Relaxed structures from a DFT study of an N vacancy near the interface of SiO2 on Si3N4

They can include metastable forms and reference structures, such as a clean host or a free molecule. Learned potentials proposed many of the starting structures, and made any amorphous part.

A periodic cell (H11N80O75Si97, charge +2, net moment 1 μB), relaxed in r2SCAN:
263
Lattice="11.3 0 0 0 11.3 0 0.0291 0.0511 25.4063" pbc="T T T"
O 6.324 10.134 0.119
Si 6.889 8.614 0.225
N 1.823 6.479 0.321
Si 3.227 9.737 0.282
O 10.519 10.582 0.314
O 9.001 5.901 0.384
N 10.741 7.868 0.425
Si 9.672 2.245 0.663
O 4.994 5.94 0.802
N 4.206 8.373 0.804
N 1.69 9.274 0.862
O 11.104 2.962 0.951
Si 1.171 2.022 1.053
Si 6.12 4.811 1.067
N 3.793 11.15 1.069
N 8.322 3.076 1.235
Si 3.494 3.831 1.304
Si 5.525 10.909 1.251
Si 10.042 6.615 1.387
N 6.28 1.039 1.581
O 2.571 2.547 1.677
N 5.103 3.518 1.714
N 9.297 0.869 1.849
N 6.656 7.967 1.834
Si 1.57 6.148 1.939
Si 10.65 11.115 1.865
Si 7.791 1.579 2.029
N 11.244 5.526 1.984
N 0.685 0.894 2.225
N 2.749 4.974 2.324
N 7.129 5.271 2.42
Si 5.052 8.42 2.357
Si 1.334 9.197 2.557
Si 5.54 2.157 2.693
Si 8.056 3.873 2.727
N 5.229 10.059 2.784
Si 7.43 6.909 2.917
N 9.18 7.079 2.923
H 10.3 9.049 2.911
N 11.009 9.774 2.865
Si 3.78 11.024 2.856
N 1.52 7.551 3.063
N 7.109 2.539 3.376
Si 11.016 4.635 3.419
H 3.725 6.837 3.47
N 2.409 10.192 3.497
N 4.329 1.269 3.606
N 0.901 3.446 3.746
N 9.5 3.896 3.682
N 4.468 7.484 3.698
Si 0.728 1.713 3.825
Si 2.416 4.255 3.832
H 9.714 1.5 3.884
N 10.493 1.335 4.504
Si 9.733 6.755 4.546
N 11.215 6.004 4.642
N 6.912 7.232 4.609
N 2.464 5.677 4.726
Si 1.401 6.934 4.704
N 1.98 1.156 4.898
N 3.468 3.531 4.976
Si 3.552 1.869 5.066
H 7.457 2.38 5.141
Si 1.934 10.725 5.078
Si 5.289 7.178 5.17
N 8.587 5.524 5.297
Si 9.092 3.888 5.373
N 0.391 10.421 5.711
Si 10.347 0.311 5.809
N 8.095 2.641 5.911
N 9.323 7.787 5.88
Si 3.334 4.979 5.954
N 4.886 5.674 6.046
Si 7.859 6.851 6.002
N 1.899 7.705 6.203
N 3.108 10.15 6.229
H 5.629 10.706 6.182
H 10.966 4.878 6.256
N 8.989 10.675 6.297
N 5.134 8.289 6.542
N 4.23 1.53 6.63
N 10.252 4.222 6.575
Si 3.404 8.528 6.781
Si 4.396 11.121 6.843
Si 9.376 9.094 6.934
N 10.79 0.853 7.354
N 2.292 5.146 7.37
Si 5.821 5.267 7.443
N 7.04 6.555 7.446
Si 0.454 10.668 7.41
Si 7.473 2.474 7.492
N 6.085 3.541 7.575
Si 1.871 6.794 7.726
N 6.856 0.846 7.848
N 7.764 9.16 7.785
Si 8.052 10.897 7.76
Si 6.372 8.149 7.884
Si 4.689 2.549 8.018
N 10.834 9.326 7.985
Si 10.247 3.822 8.235
N 1.68 0.273 8.261
N 0.554 3.163 8.317
N 3.227 7.668 8.299
Si 0.524 1.498 8.49
N 8.912 2.757 8.485
Si 1.968 4.046 8.634
N 4.355 10.798 8.559
N 3.249 3.008 8.858
N 4.931 5.506 8.867
N 0.644 6.996 8.947
Si 5.731 0.371 9.155
N 8.885 11.229 9.244
Si 0.336 8.648 9.316
Si 4.327 6.991 9.447
Si 2.799 10.979 9.41
N 10.211 4.934 9.518
N 5.642 8.134 9.483
Si 9.318 1.557 9.637
N 5.216 1.892 9.603
H 5.316 4.957 9.63
H 9.3 5.163 9.891
N 1.839 9.572 9.882
N 11.042 1.333 10.085
N 1.687 4.817 10.147
Si 0.257 5.777 10.173
N 6.45 10.663 10.292
Si 3.682 2.19 10.359
Si 8.002 11.216 10.708
H 8.841 7.205 10.929
N 10.977 8.791 10.902
Si 5.854 9.151 10.852
N 8.315 1.648 11.006
N 3.844 6.472 11.024
Si 2.905 4.987 11.333
Si 1.261 9.273 11.459
Si 0.014 0.738 11.612
N 3.63 3.406 11.677
Si 9.993 7.635 11.738
N 11.158 6.317 11.786
O 7.031 8.776 11.937
N 4.445 9.171 11.906
N 0.961 10.804 12.243
Si 3.761 7.619 12.312
N 8.6 10.853 12.299
N 2.045 8.049 12.416
Si 8.78 1.282 12.594
O 2.193 5.416 12.746
N 10.465 1.627 12.775
Si 1.131 6.635 12.912
O 5.535 4.676 12.951
Si 7.363 9.95 13.054
N 6.004 11.067 13.066
Si 4.413 3.517 13.282
N 9.559 8.203 13.293
Si 4.543 10.22 13.336
O 3.189 11.118 13.53
H 10.201 8.918 13.624
O 5.171 2.17 13.687
N 4.627 7.023 13.737
O 7.792 1.755 13.771
O 7.417 6.728 13.835
Si 5.976 5.922 13.906
Si 1.631 10.801 13.855
Si 6.309 1.128 14.062
Si 11.266 1.938 14.248
O 1.095 3.074 14.175
O 0.751 6.895 14.472
Si 8.36 7.912 14.499
O 0.751 0.573 14.632
O 3.472 3.796 14.613
O 1.38 9.441 14.646
N 7.492 9.41 14.678
N 4.767 9.515 14.908
Si 4.447 7.879 15.233
O 10.17 2.299 15.334
O 6.182 5.148 15.32
Si 2.145 3.29 15.429
Si 1.439 8.025 15.44
O 6.263 0.476 15.548
Si 6.198 10.129 15.692
O 2.958 7.611 15.769
O 9.09 7.71 15.918
O 2.343 1.849 16.209
O 5.55 7.372 16.324
O 1.413 4.326 16.477
Si 6.272 5.954 16.721
O 10.414 5.738 16.85
Si 10.177 2.004 16.926
O 0.75 8.234 16.87
O 8.69 1.505 17.206
Si 9.244 6.78 17.238
O 0.035 0.952 17.284
O 6.08 9.892 17.295
Si 1.642 0.883 17.378
O 7.752 6.126 17.354
O 1.926 10.56 17.447
Si 0.134 4.651 17.473
O 10.529 3.342 17.727
O 5.4 5.098 17.73
Si 1.174 9.245 18.092
O 4.638 2.753 18.345
Si 7.897 1.759 18.583
O 7.218 3.229 18.585
O 9.625 7.529 18.635
O 6.764 0.666 18.733
O 2.222 1.566 18.725
Si 5.74 3.883 18.727
O 11.057 9.717 18.722
Si 5.769 10.727 18.667
O 4.312 0.119 18.788
O 0.572 5.164 18.924
Si 3.788 1.619 19.133
O 2.055 8.386 19.174
Si 9.942 8.858 19.534
O 8.985 1.491 19.736
O 8.527 9.593 19.773
O 5.991 9.811 19.988
O 5.684 4.596 20.167
O 3.823 6.568 20.202
Si 0.723 4.99 20.526
Si 2.491 7.475 20.472
O 3.904 2.114 20.664
O 1.817 3.812 20.722
Si 7.35 9.835 20.88
O 1.312 6.45 20.97
O 10.587 8.748 21.034
Si 4.814 5.609 21.079
Si 8.933 0.986 21.27
O 10.639 4.552 21.312
Si 3.116 3.245 21.504
O 7.637 11.313 21.533
O 10.218 0.066 21.611
O 2.885 8.48 21.694
O 3.96 4.552 21.976
O 5.797 6.512 21.971
O 7.29 8.69 22.024
O 8.938 2.405 22.061
Si 10.828 9.96 22.116
O 1.106 10.273 22.354
Si 10.034 3.539 22.468
O 2.657 2.448 22.81
Si 6.821 7.376 22.864
Si 2.188 9.222 22.936
O 11.276 2.656 22.992
O 8.107 6.464 23.276
O 10.128 9.451 23.483
Si 1.398 2.918 23.668
O 9.351 4.303 23.736
O 1.44 4.602 23.751
O 1.282 8.153 23.77
O 3.689 6.543 23.983
O 3.226 9.831 24.043
Si 8.342 5.352 24.438
N 6.129 7.764 24.391
Si 2.549 5.495 24.546
H 9.608 1.756 24.719
O 1.5 1.863 24.905
O 6.92 4.77 25.02
Si 4.707 7.166 25.116
Si 9.973 9.262 25.067
O 3.373 4.237 25.165
Si 1.094 7.994 25.358
O 8.465 8.872 25.373

A periodic cell (H11N80O75Si97, charge +2, net moment 1 μB), relaxed in r2SCAN:
263
Lattice="11.3 0 0 0 11.3 0 0.0291 0.0511 25.4063" pbc="T T T"
O 6.327 10.181 0.076
Si 6.871 8.652 0.202
O 9.028 5.908 0.341
N 1.815 6.534 0.349
Si 3.224 9.777 0.268
O 10.493 10.631 0.332
N 10.728 7.917 0.432
Si 9.68 2.309 0.712
O 4.99 5.966 0.774
N 4.197 8.42 0.788
N 1.69 9.32 0.881
O 11.113 3.028 0.998
Si 6.124 4.843 1.049
N 3.8 11.205 1.03
Si 1.17 2.078 1.086
Si 5.543 10.972 1.206
N 8.326 3.135 1.267
Si 3.484 3.891 1.321
Si 10.016 6.65 1.378
N 6.298 1.098 1.563
O 2.574 2.596 1.699
N 5.094 3.561 1.696
N 6.62 8.003 1.802
N 9.308 0.93 1.896
Si 10.642 11.166 1.882
N 11.238 5.586 2.004
Si 1.559 6.203 1.972
Si 7.802 1.638 2.057
N 0.685 0.943 2.26
N 2.742 5.033 2.346
Si 5.042 8.484 2.345
N 7.111 5.308 2.402
Si 1.334 9.242 2.578
Si 5.546 2.213 2.668
N 5.255 10.131 2.74
Si 8.061 3.935 2.772
Si 3.807 11.082 2.808
Si 7.363 6.948 2.906
N 9.126 7.109 2.864
N 11.018 9.827 2.865
H 10.313 9.106 2.98
N 1.513 7.604 3.131
N 7.09 2.591 3.388
Si 11.015 4.659 3.422
H 3.385 7.399 3.516
N 2.478 10.221 3.497
N 4.33 1.315 3.579
N 9.54 3.876 3.689
N 4.357 7.615 3.686
N 0.916 3.489 3.762
Si 2.411 4.325 3.848
Si 0.734 1.768 3.853
H 9.723 1.567 4.304
Si 9.634 6.712 4.475
N 6.729 7.339 4.547
N 10.616 1.306 4.697
N 11.158 6.043 4.652
N 2.421 5.725 4.786
Si 1.33 6.964 4.79
N 1.992 1.187 4.921
Si 3.572 1.92 5.029
N 3.48 3.576 4.959
Si 1.984 10.766 5.04
H 7.513 2.481 5.076
N 8.459 5.518 5.136
Si 5.143 7.279 5.163
Si 9.13 4.003 5.41
N 0.49 10.125 5.578
H 5.805 10.729 5.631
N 9.14 7.826 5.663
N 8.187 2.662 5.844
Si 7.727 6.823 5.833
Si 10.607 0.149 5.893
Si 3.333 4.993 5.967
N 4.856 5.724 6.084
N 9.132 10.704 6.331
H 10.91 5.008 6.383
N 1.83 7.693 6.367
N 3.127 10.43 6.361
N 4.375 1.562 6.557
N 10.296 4.24 6.632
N 4.948 8.382 6.606
Si 4.777 11.155 6.57
Si 9.189 9.01 6.786
Si 3.241 8.57 7.128
Si 0.505 9.937 7.288
Si 7.622 2.43 7.409
N 2.297 5.036 7.372
Si 5.879 5.276 7.41
N 7.004 6.621 7.354
N 0.069 0.325 7.456
N 6.25 3.545 7.549
N 7.634 9.217 7.627
Si 8.125 10.879 7.724
N 6.935 0.82 7.764
Si 1.836 6.624 7.821
Si 6.285 8.173 7.821
N 10.576 8.89 7.831
Si 4.865 2.567 7.982
Si 2.859 11.178 8.111
N 0.758 2.906 8.244
Si 10.438 3.585 8.164
N 9.143 2.457 8.32
N 1.967 9.677 8.317
N 4.561 10.85 8.3
N 3.202 7.423 8.464
Si 0.918 1.256 8.551
Si 2.068 3.921 8.627
N 3.455 3.032 8.85
N 5.089 5.423 8.907
N 0.477 6.647 8.93
Si 5.839 0.36 9.103
Si 11.223 8.234 9.245
N 8.984 11.069 9.204
Si 4.416 6.862 9.499
N 5.642 8.108 9.459
N 1.322 9.26 9.52
Si 9.52 1.367 9.565
N 5.379 1.877 9.585
N 10.327 4.466 9.648
H 5.561 4.896 9.634
N 11.239 1.119 10.029
H 9.416 4.493 10.084
N 1.795 4.681 10.167
Si 0.264 5.479 10.244
N 6.509 10.62 10.241
Si 3.918 2.341 10.392
Si 8.086 11.126 10.658
Si 5.888 9.112 10.823
N 8.492 1.552 10.915
N 10.806 8.527 10.883
N 3.98 6.387 11.083
H 8.759 6.848 11.132
Si 1.164 9.081 11.237
Si 3.005 4.956 11.353
Si 0.137 0.596 11.572
N 3.82 3.462 11.708
N 11.17 6.092 11.845
Si 9.945 7.362 11.831
O 7.077 8.731 11.902
N 4.491 9.124 11.892
N 1.059 10.603 12.093
N 2.033 7.932 12.228
Si 3.8 7.58 12.302
N 8.672 10.771 12.254
Si 8.9 1.197 12.523
N 10.589 1.511 12.707
O 2.269 5.345 12.758
Si 1.179 6.537 12.881
O 5.658 4.673 13.013
Si 7.424 9.899 13.023
N 6.082 11.034 13.021
Si 4.534 3.52 13.324
Si 4.619 10.195 13.295
N 9.609 8.06 13.354
O 3.271 11.104 13.421
H 10.282 8.778 13.604
O 7.897 1.71 13.67
O 5.283 2.156 13.671
Si 1.742 10.671 13.716
N 4.642 7.016 13.768
O 7.444 6.722 13.914
Si 6.416 1.099 14.006
Si 6.008 5.929 13.97
O 1.162 2.995 14.149
Si 0.072 1.821 14.193
O 0.866 0.445 14.499
O 0.875 6.842 14.451
O 1.574 9.331 14.549
O 3.543 3.745 14.622
Si 8.401 7.896 14.565
N 7.55 9.401 14.661
N 4.821 9.521 14.887
O 10.238 2.133 15.254
Si 4.501 7.891 15.259
Si 2.194 3.246 15.41
O 6.18 5.146 15.384
Si 1.534 7.972 15.433
O 6.367 0.473 15.499
Si 6.258 10.135 15.67
O 3.039 7.588 15.855
O 9.098 7.743 16.003
O 2.357 1.805 16.193
O 5.634 7.403 16.333
O 1.46 4.311 16.426
O 10.459 5.741 16.834
Si 6.306 5.968 16.772
O 0.774 8.243 16.814
Si 10.211 1.944 16.863
O 8.707 1.514 17.163
O 0.06 0.895 17.262
Si 9.285 6.76 17.28
O 6.109 9.918 17.269
Si 1.669 0.85 17.376
Si 0.176 4.626 17.422
O 7.797 6.096 17.389
O 1.964 10.532 17.448
O 10.566 3.313 17.603
O 5.412 5.149 17.792
Si 1.197 9.217 18.072
O 4.64 2.781 18.368
Si 7.922 1.78 18.547
O 7.23 3.245 18.555
Si 5.794 10.749 18.644
O 6.789 0.687 18.703
O 2.233 1.56 18.714
Si 5.756 3.898 18.75
O 9.681 7.477 18.687
O 11.081 9.678 18.709
O 4.337 0.141 18.772
O 0.602 5.093 18.889
Si 3.796 1.63 19.142
O 2.075 8.349 19.145
Si 9.974 8.837 19.55
O 9.013 1.509 19.696
O 8.55 9.568 19.751
O 6.015 9.822 19.953
O 5.714 4.58 20.204
O 3.827 6.547 20.206
Si 0.73 4.964 20.499
Si 2.493 7.454 20.461
O 3.895 2.098 20.681
O 1.828 3.798 20.727
O 1.301 6.434 20.928
Si 7.371 9.836 20.851
Si 4.823 5.6 21.093
O 10.606 8.757 21.053
Si 8.953 0.996 21.231
O 10.639 4.538 21.272
Si 3.12 3.24 21.525
O 7.661 11.32 21.486
O 10.24 0.081 21.569
O 2.861 8.467 21.685
O 8.947 2.406 22.03
O 3.968 4.546 21.987
O 5.791 6.527 21.972
O 7.289 8.704 22.003
Si 10.84 9.987 22.119
O 1.119 10.295 22.342
Si 10.034 3.545 22.446
O 2.652 2.47 22.843
Si 6.816 7.399 22.856
Si 2.184 9.23 22.929
O 11.278 2.68 22.992
O 8.103 6.494 23.262
O 10.131 9.514 23.492
Si 1.388 2.956 23.689
O 9.333 4.319 23.691
O 1.419 4.643 23.759
O 1.269 8.186 23.782
O 3.66 6.581 23.983
O 3.219 9.854 24.029
Si 8.342 5.37 24.414
N 6.111 7.801 24.37
Si 2.519 5.543 24.565
H 9.633 1.821 24.766
O 1.476 1.909 24.934
O 6.921 4.793 24.999
Si 4.693 7.202 25.107
Si 9.96 9.309 25.077
O 3.334 4.28 25.183
Si 1.08 8.042 25.374
O 8.451 8.894 25.351

A periodic cell (H11N80O75Si97, charge +3), relaxed in r2SCAN:
263
Lattice="11.3 0 0 0 11.3 0 0.0291 0.0511 25.4063" pbc="T T T"
O 6.328 10.173 0.072
Si 6.872 8.644 0.199
O 9.023 5.903 0.344
N 1.815 6.53 0.341
Si 3.222 9.772 0.259
O 10.494 10.627 0.33
N 10.729 7.914 0.432
Si 9.682 2.307 0.706
O 4.985 5.963 0.775
N 4.195 8.415 0.786
N 1.69 9.315 0.875
O 11.112 3.027 1.006
Si 6.121 4.841 1.043
N 3.8 11.2 1.02
Si 1.17 2.077 1.081
Si 5.544 10.967 1.196
N 8.324 3.128 1.263
Si 3.484 3.889 1.314
Si 10.014 6.648 1.371
N 6.3 1.091 1.555
O 2.571 2.597 1.701
N 5.093 3.558 1.692
N 6.617 7.998 1.805
N 9.312 0.928 1.897
Si 10.642 11.161 1.876
N 11.239 5.586 2.001
Si 1.561 6.2 1.962
Si 7.804 1.629 2.051
N 0.686 0.939 2.258
N 2.745 5.033 2.343
Si 5.039 8.481 2.338
N 7.107 5.301 2.404
Si 1.331 9.237 2.567
Si 5.549 2.209 2.653
N 5.253 10.128 2.736
Si 8.058 3.928 2.763
Si 3.804 11.074 2.79
Si 7.361 6.94 2.9
N 9.123 7.1 2.866
N 11.018 9.825 2.866
H 10.313 9.102 2.969
N 1.514 7.601 3.13
N 7.09 2.582 3.387
Si 11.014 4.654 3.41
H 3.377 7.414 3.521
N 2.478 10.214 3.491
N 4.326 1.31 3.56
N 9.539 3.874 3.683
N 4.352 7.619 3.691
Si 0.729 1.764 3.842
N 0.915 3.486 3.765
Si 2.409 4.323 3.839
H 9.723 1.535 4.291
Si 9.633 6.705 4.473
N 6.726 7.323 4.555
N 10.617 1.3 4.699
N 11.156 6.038 4.654
N 2.418 5.721 4.786
Si 1.324 6.959 4.778
N 1.987 1.18 4.917
Si 3.561 1.913 4.989
N 3.479 3.571 4.957
Si 1.98 10.759 5.025
H 7.526 2.473 5.056
N 8.466 5.508 5.155
Si 5.14 7.281 5.161
Si 9.143 3.992 5.399
N 0.491 10.111 5.574
H 5.818 10.72 5.626
N 9.135 7.821 5.664
N 8.197 2.651 5.833
Si 7.727 6.813 5.836
Si 10.614 0.138 5.887
Si 3.324 4.987 5.96
N 4.839 5.728 6.112
N 9.138 10.7 6.338
H 10.936 4.98 6.358
N 1.825 7.684 6.373
N 3.12 10.425 6.364
N 4.375 1.538 6.516
N 10.321 4.215 6.619
N 4.946 8.391 6.617
Si 4.769 11.122 6.553
Si 9.188 9.002 6.786
Si 3.236 8.547 7.131
Si 0.511 9.911 7.279
Si 7.641 2.427 7.393
N 2.291 5.026 7.373
Si 5.877 5.281 7.415
N 7.003 6.618 7.364
N 0.085 0.304 7.455
N 6.251 3.537 7.527
N 7.633 9.217 7.634
Si 8.132 10.875 7.725
N 6.94 0.824 7.763
Si 1.825 6.614 7.82
Si 6.286 8.172 7.827
N 10.575 8.88 7.833
Si 4.882 2.53 7.867
Si 2.849 11.158 8.1
Si 10.448 3.578 8.155
N 9.148 2.456 8.321
N 0.774 2.885 8.253
N 1.974 9.655 8.319
N 4.557 10.89 8.303
N 3.204 7.393 8.465
Si 0.903 1.233 8.566
Si 2.061 3.919 8.622
N 3.497 3.056 8.809
N 0.476 6.639 8.937
N 5.142 5.417 8.962
Si 5.859 0.352 9.095
Si 11.219 8.229 9.248
N 8.977 11.074 9.212
Si 4.418 6.865 9.509
N 5.636 8.115 9.468
N 1.325 9.247 9.522
Si 9.511 1.371 9.575
N 5.441 1.891 9.586
N 10.333 4.457 9.642
H 5.808 5.098 9.665
N 11.23 1.114 10.045
H 9.44 4.42 10.113
N 1.8 4.672 10.169
Si 0.256 5.477 10.248
N 6.502 10.628 10.249
Si 4.242 2.763 10.288
Si 8.083 11.128 10.669
Si 5.881 9.118 10.835
N 8.481 1.56 10.923
N 10.802 8.526 10.885
N 3.97 6.398 11.097
H 8.75 6.851 11.133
Si 1.159 9.077 11.241
Si 2.971 5.004 11.369
Si 0.099 0.572 11.59
N 3.824 3.481 11.715
N 11.163 6.09 11.846
Si 9.935 7.366 11.835
O 7.072 8.74 11.907
N 4.481 9.138 11.897
N 1.061 10.604 12.093
N 2.024 7.926 12.232
Si 3.792 7.598 12.318
N 8.669 10.778 12.262
Si 8.889 1.207 12.536
N 10.577 1.512 12.718
O 2.246 5.338 12.777
Si 1.159 6.544 12.898
O 5.649 4.693 13.007
Si 7.42 9.902 13.036
N 6.079 11.042 13.026
Si 4.615 10.204 13.309
Si 4.555 3.541 13.382
N 9.602 8.068 13.355
O 3.269 11.122 13.411
H 10.284 8.775 13.611
O 7.888 1.721 13.68
O 5.286 2.163 13.663
Si 1.743 10.675 13.724
N 4.632 7.026 13.771
O 7.44 6.735 13.911
Si 6.415 1.098 14.021
Si 6.006 5.951 13.978
O 1.171 2.983 14.143
Si 0.066 1.822 14.205
O 0.852 0.437 14.501
O 0.859 6.852 14.46
O 1.598 9.328 14.545
O 3.533 3.753 14.631
Si 8.4 7.902 14.576
N 7.543 9.406 14.67
N 4.812 9.527 14.894
O 10.236 2.148 15.262
Si 4.491 7.896 15.272
Si 2.179 3.239 15.427
O 6.17 5.146 15.376
Si 1.528 7.978 15.447
O 6.353 0.475 15.509
Si 6.25 10.136 15.688
O 3.032 7.58 15.862
O 9.1 7.744 16.007
O 2.353 1.797 16.193
O 5.635 7.401 16.326
O 1.446 4.307 16.427
O 10.454 5.74 16.835
Si 6.302 5.963 16.775
O 0.762 8.254 16.816
Si 10.202 1.947 16.874
O 8.697 1.513 17.161
O 0.054 0.897 17.258
Si 9.283 6.759 17.287
O 6.095 9.913 17.28
Si 1.661 0.847 17.387
Si 0.165 4.626 17.435
O 7.793 6.094 17.379
O 1.956 10.532 17.452
O 10.557 3.313 17.617
O 5.403 5.142 17.784
Si 1.187 9.22 18.084
O 4.63 2.778 18.361
Si 7.912 1.778 18.548
O 7.221 3.243 18.548
O 6.778 0.685 18.698
O 2.225 1.565 18.717
Si 5.746 3.893 18.749
O 9.674 7.477 18.689
O 11.07 9.682 18.713
Si 5.782 10.748 18.658
O 4.324 0.139 18.775
O 0.601 5.098 18.894
Si 3.79 1.631 19.145
O 2.067 8.345 19.144
Si 9.964 8.838 19.556
O 9.005 1.507 19.694
O 8.539 9.566 19.752
O 6.005 9.822 19.964
O 5.706 4.58 20.199
O 3.824 6.547 20.203
Si 0.728 4.965 20.507
Si 2.491 7.452 20.462
O 3.897 2.102 20.681
O 1.826 3.798 20.729
O 1.299 6.435 20.935
Si 7.364 9.837 20.858
Si 4.82 5.601 21.092
O 10.599 8.756 21.055
Si 8.946 0.997 21.231
O 10.636 4.539 21.275
Si 3.119 3.241 21.527
O 7.654 11.322 21.487
O 10.233 0.081 21.568
O 2.86 8.47 21.68
O 8.941 2.407 22.028
O 3.965 4.548 21.99
O 5.791 6.526 21.968
O 7.288 8.704 22.009
Si 10.834 9.988 22.118
O 1.113 10.296 22.342
Si 10.03 3.542 22.445
O 2.652 2.467 22.842
Si 6.816 7.394 22.853
Si 2.18 9.231 22.921
O 11.273 2.674 22.989
O 8.104 6.491 23.262
O 10.125 9.512 23.491
Si 1.384 2.951 23.682
O 9.334 4.313 23.697
O 1.415 4.639 23.755
O 1.267 8.184 23.776
O 3.66 6.577 23.979
O 3.217 9.85 24.023
Si 8.341 5.366 24.411
N 6.112 7.792 24.371
Si 2.519 5.538 24.554
H 9.641 1.815 24.762
O 1.472 1.907 24.932
O 6.92 4.79 24.998
Si 4.692 7.197 25.103
Si 9.958 9.305 25.074
O 3.333 4.277 25.178
Si 1.079 8.037 25.365
O 8.453 8.886 25.364
